Relaxed point defects in ZnSiAs2 (Pna21)

Each is one defect in a periodic cell, named by the atoms that it adds and removes. Nearby atoms may have rearranged, and its site needn't be the most stable one. Unless it was free, the lattice is the bulk crystal's, which may come from another functional.

As in place of one Si atom (As81Si39Zn40, charge +1), relaxed in r2SCAN:
160
Lattice="0 15.78 0 6.7378 7.89 -12.931 -13.4756 7.89 -6.4655" pbc="T T T"
As -2.883 18.776 -17.021
As -6.257 24.621 -17.024
As -2.886 26.659 -17.025
As -2.739 14.745 -16.929
As -6.25 16.742 -16.925
As -6.113 20.754 -16.938
As -2.752 22.65 -16.937
As -6.114 28.626 -16.934
Si -3.877 12.824 -16.163
Si -7.264 14.754 -16.16
Si -0.497 14.777 -16.169
Zn -0.597 18.745 -16.15
Zn -7.368 18.797 -16.151
Si -3.877 20.727 -16.166
Si -7.254 22.679 -16.171
Si -0.512 22.668 -16.174
Zn -3.976 24.648 -16.154
Zn -7.348 26.632 -16.153
Zn -0.605 26.633 -16.153
Zn -3.926 16.748 -16.143
As -3.854 12.788 -13.789
As 2.893 12.799 -13.798
As -7.221 14.822 -13.781
As -0.477 14.824 -13.791
As -3.854 20.68 -13.791
As 2.89 20.678 -13.798
As -7.221 22.718 -13.793
As -0.489 22.71 -13.794
As -0.625 10.81 -13.703
As -3.988 16.803 -13.697
As 2.745 16.806 -13.705
As -7.362 18.701 -13.702
As -0.621 18.7 -13.702
As -3.991 24.693 -13.704
As 2.729 24.693 -13.71
As -7.361 26.59 -13.705
Si -2.862 10.838 -12.937
Si 3.836 10.837 -12.928
Zn -6.134 12.797 -12.922
Zn 0.6 12.801 -12.922
Zn -9.512 14.811 -12.925
Zn -2.762 14.804 -12.926
Zn 3.968 14.821 -12.917
Si -6.229 16.774 -12.938
Si 0.509 16.775 -12.935
Si -9.603 18.727 -12.941
Si -2.857 18.734 -12.937
Si 3.876 18.729 -12.936
Zn -6.136 20.7 -12.928
Zn 0.602 20.697 -12.926
Zn -9.504 22.7 -12.932
Zn -2.77 22.702 -12.924
Zn 3.924 22.708 -12.898
Si -6.228 24.666 -12.941
Si 0.492 24.66 -12.937
Si -9.599 26.618 -12.945
As 0.472 8.835 -10.559
As -9.619 10.89 -10.566
As -2.887 10.883 -10.56
As 3.835 10.883 -10.555
As -6.258 16.73 -10.56
As 0.478 16.727 -10.557
As -9.625 18.771 -10.563
As -2.888 18.774 -10.56
As 3.85 18.775 -10.56
As -6.256 24.618 -10.562
As 3.976 6.873 -10.457
As 0.618 12.85 -10.469
As -6.117 12.851 -10.47
As -9.489 14.76 -10.471
As -2.753 14.762 -10.473
As 3.984 14.763 -10.468
As -6.118 20.738 -10.474
As 0.617 20.739 -10.472
As -9.482 22.641 -10.476
As -2.753 22.651 -10.471
Zn -3.974 8.87 -9.691
Zn 2.748 8.871 -9.682
Zn -7.338 10.856 -9.697
Zn -0.608 10.856 -9.689
Si -10.617 12.835 -9.712
Si -3.878 12.834 -9.71
Si 2.852 12.841 -9.702
Si -7.248 14.78 -9.71
Si -0.514 14.78 -9.71
Zn -10.714 16.759 -9.692
Zn -3.975 16.76 -9.692
Zn 2.76 16.762 -9.69
Zn -7.344 18.747 -9.69
Zn -0.607 18.746 -9.691
Si -10.615 20.72 -9.712
Si -3.88 20.724 -9.71
Si 2.851 20.718 -9.703
Si -7.243 22.67 -9.714
Si -0.515 22.667 -9.706
Zn -10.705 24.644 -9.74
As 2.884 4.898 -7.326
As -0.486 6.936 -7.327
As -10.634 8.892 -7.27
As -10.59 12.787 -7.332
As -3.853 12.785 -7.331
As 2.885 12.79 -7.325
As -7.224 14.828 -7.331
As -0.485 14.825 -7.33
As -10.589 20.668 -7.333
As -3.854 20.679 -7.33
As -7.208 22.718 -7.334
As -3.992 8.912 -7.24
As 2.74 8.913 -7.235
As -7.352 10.812 -7.244
As -0.624 10.813 -7.239
As -10.729 16.798 -7.241
As -3.995 16.8 -7.242
As 2.743 16.802 -7.238
As -7.363 18.699 -7.239
As -0.626 18.704 -7.239
Zn 0.6 4.919 -6.469
Zn -2.769 6.919 -6.465
As -12.953 8.892 -6.466
Si -6.225 8.886 -6.47
Si 0.501 8.886 -6.474
Si -2.861 10.837 -6.477
Si -9.577 10.861 -6.462
Zn -6.132 12.816 -6.465
Zn 0.6 12.806 -6.468
Zn -9.503 14.811 -6.459
Zn -2.77 14.808 -6.471
Si -12.963 16.78 -6.471
Si -6.232 16.774 -6.475
Si 0.503 16.777 -6.482
Si -9.597 18.72 -6.472
Si -2.866 18.726 -6.483
Zn -12.856 20.678 -6.452
Zn -6.134 20.688 -6.462
Zn -12.858 12.85 -6.45
Zn -9.47 22.643 -6.438
As -6.256 8.837 -4.094
As 0.479 8.839 -4.095
As -2.888 10.883 -4.099
As -6.263 16.726 -4.096
As 0.48 16.729 -4.093
As -2.898 18.774 -4.103
As -6.117 4.955 -4.008
As 0.622 4.969 -4.011
As -2.753 6.872 -4.01
As -6.119 12.849 -4.009
As 0.621 12.843 -4.008
As -2.762 14.761 -4.014
Zn -0.611 2.976 -3.274
Si -0.518 14.773 -3.276
Si -3.88 4.947 -3.247
Si -0.515 6.894 -3.245
Zn -3.974 8.871 -3.225
Zn -0.611 10.852 -3.226
Si -3.881 12.83 -3.247
Zn -3.981 16.761 -3.233
As -0.493 6.949 -0.864
As -0.539 14.777 -0.874
As -0.666 2.991 -0.805
As -0.626 10.814 -0.775
